Relaxed structures: Fr2AgAsCl6

Biaxial strain was applied to Fr2AgAsCl6 in the (001) plane. Positive strain is tensile. Indices refer to the conventional cell of the ordered crystal (Fm-3m). The atoms and the rest of the lattice relaxed, so that the only stress is the imposed one.

Fr2AgAsCl6 (Fm-3m), relaxed in PBEsol (our DFT code):
{"group": "Fm-3m", "cell": {"a": 10.348}, "sites": [["Ag", "4a", 0, 0, 0], ["As", "4b", 0, 0, 0.5], ["Cl", "24e", 0, 0, 0.2579], ["Fr", "8c", 0.25, 0.25, 0.25]]}

Fr2AgAsCl6 (Fm-3m), relaxed in PBEsol+SOC (VASP):
{"group": "Fm-3m", "cell": {"a": 10.341}, "sites": [["Ag", "4a", 0, 0, 0], ["As", "4b", 0, 0, 0.5], ["Cl", "24e", 0, 0, 0.2578], ["Fr", "8c", 0.25, 0.25, 0.25]]}

Fr2AgAsCl6 (Fm-3m), relaxed in r2SCAN+rVV10 (our DFT code):
{"group": "Fm-3m", "cell": {"a": 10.407}, "sites": [["Ag", "4a", 0, 0, 0], ["As", "4b", 0, 0, 0.5], ["Cl", "24e", 0, 0, 0.2587], ["Fr", "8c", 0.25, 0.25, 0.25]]}

Fr2AgAsCl6 (Fm-3m), relaxed in MS-B86bl (VASP):
{"group": "Fm-3m", "cell": {"a": 10.734}, "sites": [["Ag", "4a", 0, 0, 0], ["As", "4b", 0, 0, 0.5], ["Cl", "24e", 0, 0, 0.2632], ["Fr", "8c", 0.25, 0.25, 0.25]]}

Fr2AgAsCl6 (Fm-3m), -2.4% biaxial strain in the (001) plane, relaxed in r2SCAN (our DFT code):
{"group": "I4/mmm", "cell": {"a": 7.251, "c": 10.774}, "sites": [["Ag", "2a", 0, 0, 0], ["As", "2b", 0, 0, 0.5], ["Cl", "4e", 0, 0, 0.2657], ["Cl", "8h", 0.2437, 0.2437, 0.5], ["Fr", "4d", 0, 0.5, 0.25]]}

Fr2AgAsCl6 (Fm-3m), -2.4% biaxial strain in the (001) plane, relaxed in PBEsol (our DFT code):
{"group": "I4/mmm", "cell": {"a": 7.141, "c": 10.611}, "sites": [["Ag", "2a", 0, 0, 0], ["As", "2b", 0, 0, 0.5], ["Cl", "4e", 0, 0, 0.2637], ["Cl", "8h", 0.2455, 0.2455, 0.5], ["Fr", "4d", 0, 0.5, 0.25]]}

Fr2AgAsCl6 (Fm-3m), -2.4% biaxial strain in the (001) plane, relaxed in r2SCAN+rVV10 (our DFT code):
{"group": "I4/mmm", "cell": {"a": 7.182, "c": 10.638}, "sites": [["Ag", "2a", 0, 0, 0], ["As", "2b", 0, 0, 0.5], ["Cl", "4e", 0, 0, 0.2633], ["Cl", "8h", 0.2444, 0.2444, 0.5], ["Fr", "4d", 0, 0.5, 0.25]]}

Fr2AgAsCl6 (Fm-3m), -2.4% biaxial strain in the (001) plane, relaxed in MS-B86bl (VASP):
{"group": "I4/mmm", "cell": {"a": 7.409, "c": 11.273}, "sites": [["Ag", "2a", 0, 0, 0], ["As", "2b", 0, 0, 0.5], ["Cl", "4e", 0, 0, 0.2762], ["Cl", "8h", 0.2426, 0.2426, 0.5], ["Fr", "4d", 0, 0.5, 0.25]]}

Fr2AgAsCl6 (Fm-3m), -1.2% biaxial strain in the (001) plane, relaxed in r2SCAN (our DFT code):
{"group": "I4/mmm", "cell": {"a": 7.34, "c": 10.637}, "sites": [["Ag", "2a", 0, 0, 0], ["As", "2b", 0, 0, 0.5], ["Cl", "4e", 0, 0, 0.2628], ["Cl", "8h", 0.242, 0.242, 0.5], ["Fr", "4d", 0, 0.5, 0.25]]}

Fr2AgAsCl6 (Fm-3m), -1.2% biaxial strain in the (001) plane, relaxed in PBEsol (our DFT code):
{"group": "I4/mmm", "cell": {"a": 7.229, "c": 10.474}, "sites": [["Ag", "2a", 0, 0, 0], ["As", "2b", 0, 0, 0.5], ["Cl", "4e", 0, 0, 0.2608], ["Cl", "8h", 0.244, 0.244, 0.5], ["Fr", "4d", 0, 0.5, 0.25]]}

Fr2AgAsCl6 (Fm-3m), -1.2% biaxial strain in the (001) plane, relaxed in r2SCAN+rVV10 (our DFT code):
{"group": "I4/mmm", "cell": {"a": 7.271, "c": 10.52}, "sites": [["Ag", "2a", 0, 0, 0], ["As", "2b", 0, 0, 0.5], ["Cl", "4e", 0, 0, 0.2611], ["Cl", "8h", 0.243, 0.243, 0.5], ["Fr", "4d", 0, 0.5, 0.25]]}

Fr2AgAsCl6 (Fm-3m), -1.2% biaxial strain in the (001) plane, relaxed in MS-B86bl (VASP):
{"group": "I4/mmm", "cell": {"a": 7.5, "c": 10.992}, "sites": [["Ag", "2a", 0, 0, 0], ["As", "2b", 0, 0, 0.5], ["Cl", "4e", 0, 0, 0.2698], ["Cl", "8h", 0.24, 0.24, 0.5], ["Fr", "4d", 0, 0.5, 0.25]]}

Fr2AgAsCl6 (Fm-3m), +1.2% biaxial strain in the (001) plane, relaxed in r2SCAN (our DFT code):
{"group": "I4/mmm", "cell": {"a": 7.518, "c": 10.387}, "sites": [["Ag", "2a", 0, 0, 0], ["As", "2b", 0, 0, 0.5], ["Cl", "4e", 0, 0, 0.2572], ["Cl", "8h", 0.2378, 0.2378, 0.5], ["Fr", "4d", 0, 0.5, 0.25]]}

Fr2AgAsCl6 (Fm-3m), +1.2% biaxial strain in the (001) plane, relaxed in PBEsol (our DFT code):
{"group": "I4/mmm", "cell": {"a": 7.404, "c": 10.231}, "sites": [["Ag", "2a", 0, 0, 0], ["As", "2b", 0, 0, 0.5], ["Cl", "4e", 0, 0, 0.2551], ["Cl", "8h", 0.2399, 0.2399, 0.5], ["Fr", "4d", 0, 0.5, 0.25]]}

Fr2AgAsCl6 (Fm-3m), +1.2% biaxial strain in the (001) plane, relaxed in r2SCAN+rVV10 (our DFT code):
{"group": "I4/mmm", "cell": {"a": 7.447, "c": 10.302}, "sites": [["Ag", "2a", 0, 0, 0], ["As", "2b", 0, 0, 0.5], ["Cl", "4e", 0, 0, 0.2564], ["Cl", "8h", 0.2393, 0.2393, 0.5], ["Fr", "4d", 0, 0.5, 0.25]]}

Fr2AgAsCl6 (Fm-3m), +1.2% biaxial strain in the (001) plane, relaxed in MS-B86bl (VASP):
{"group": "I4/mmm", "cell": {"a": 7.683, "c": 10.542}, "sites": [["Ag", "2a", 0, 0, 0], ["As", "2b", 0, 0, 0.5], ["Cl", "4e", 0, 0, 0.2577], ["Cl", "8h", 0.2334, 0.2334, 0.5], ["Fr", "4d", 0, 0.5, 0.25]]}

Fr2AgAsCl6 (Fm-3m), +2.4% biaxial strain in the (001) plane, relaxed in r2SCAN (our DFT code):
{"group": "I4/mmm", "cell": {"a": 7.607, "c": 10.282}, "sites": [["Ag", "2a", 0, 0, 0], ["As", "2b", 0, 0, 0.5], ["Cl", "4e", 0, 0, 0.2547], ["Cl", "8h", 0.2354, 0.2354, 0.5], ["Fr", "4d", 0, 0.5, 0.25]]}

Fr2AgAsCl6 (Fm-3m), +2.4% biaxial strain in the (001) plane, relaxed in PBEsol (our DFT code):
{"group": "I4/mmm", "cell": {"a": 7.492, "c": 10.13}, "sites": [["Ag", "2a", 0, 0, 0], ["As", "2b", 0, 0, 0.5], ["Cl", "4e", 0, 0, 0.2527], ["Cl", "8h", 0.2375, 0.2375, 0.5], ["Fr", "4d", 0, 0.5, 0.25]]}

Fr2AgAsCl6 (Fm-3m), +2.4% biaxial strain in the (001) plane, relaxed in PBEsol+SOC (VASP):
{"group": "I4/mmm", "cell": {"a": 7.488, "c": 10.125}, "sites": [["Ag", "2a", 0, 0, 0], ["As", "2b", 0, 0, 0.5], ["Cl", "4e", 0, 0, 0.2526], ["Cl", "8h", 0.2377, 0.2377, 0.5], ["Fr", "4d", 0, 0.5, 0.25]]}

Fr2AgAsCl6 (Fm-3m), +2.4% biaxial strain in the (001) plane, relaxed in r2SCAN+rVV10 (our DFT code):
{"group": "I4/mmm", "cell": {"a": 7.535, "c": 10.206}, "sites": [["Ag", "2a", 0, 0, 0], ["As", "2b", 0, 0, 0.5], ["Cl", "4e", 0, 0, 0.2543], ["Cl", "8h", 0.2372, 0.2372, 0.5], ["Fr", "4d", 0, 0.5, 0.25]]}

Fr2AgAsCl6 (Fm-3m), +2.4% biaxial strain in the (001) plane, relaxed in MS-B86bl (VASP):
{"group": "I4/mmm", "cell": {"a": 7.774, "c": 10.405}, "sites": [["Ag", "2a", 0, 0, 0], ["As", "2b", 0, 0, 0.5], ["Cl", "4e", 0, 0, 0.2535], ["Cl", "8h", 0.2302, 0.2302, 0.5], ["Fr", "4d", 0, 0.5, 0.25]]}

Fr2AgAsCl6 (Fm-3m), +2.4% biaxial strain in the (001) plane, other dimensions held, relaxed in r2SCAN (our DFT code):
{"group": "I4/mmm", "cell": {"a": 7.607, "c": 10.506}, "sites": [["Ag", "2a", 0, 0, 0], ["As", "2b", 0, 0, 0.5], ["Cl", "4e", 0, 0, 0.258], ["Cl", "8h", 0.2361, 0.2361, 0.5], ["Fr", "4d", 0, 0.5, 0.25]]}

Fr2AgAsCl6 (Fm-3m), +2.4% biaxial strain in the (001) plane, other dimensions held, relaxed in PBEsol (our DFT code):
{"group": "I4/mmm", "cell": {"a": 7.492, "c": 10.347}, "sites": [["Ag", "2a", 0, 0, 0], ["As", "2b", 0, 0, 0.5], ["Cl", "4e", 0, 0, 0.2558], ["Cl", "8h", 0.2383, 0.2383, 0.5], ["Fr", "4d", 0, 0.5, 0.25]]}

Fr2AgAsCl6 (Fm-3m), +2.4% biaxial strain in the (001) plane, other dimensions held, relaxed in r2SCAN+rVV10 (our DFT code):
{"group": "I4/mmm", "cell": {"a": 7.535, "c": 10.407}, "sites": [["Ag", "2a", 0, 0, 0], ["As", "2b", 0, 0, 0.5], ["Cl", "4e", 0, 0, 0.2571], ["Cl", "8h", 0.2377, 0.2377, 0.5], ["Fr", "4d", 0, 0.5, 0.25]]}

Fr2AgAsCl6 (Fm-3m), +2.4% biaxial strain in the (001) plane, other dimensions held, relaxed in MS-B86bl (VASP):
{"group": "I4/mmm", "cell": {"a": 7.774, "c": 10.736}, "sites": [["Ag", "2a", 0, 0, 0], ["As", "2b", 0, 0, 0.5], ["Cl", "4e", 0, 0, 0.2603], ["Cl", "8h", 0.2315, 0.2315, 0.5], ["Fr", "4d", 0, 0.5, 0.25]]}
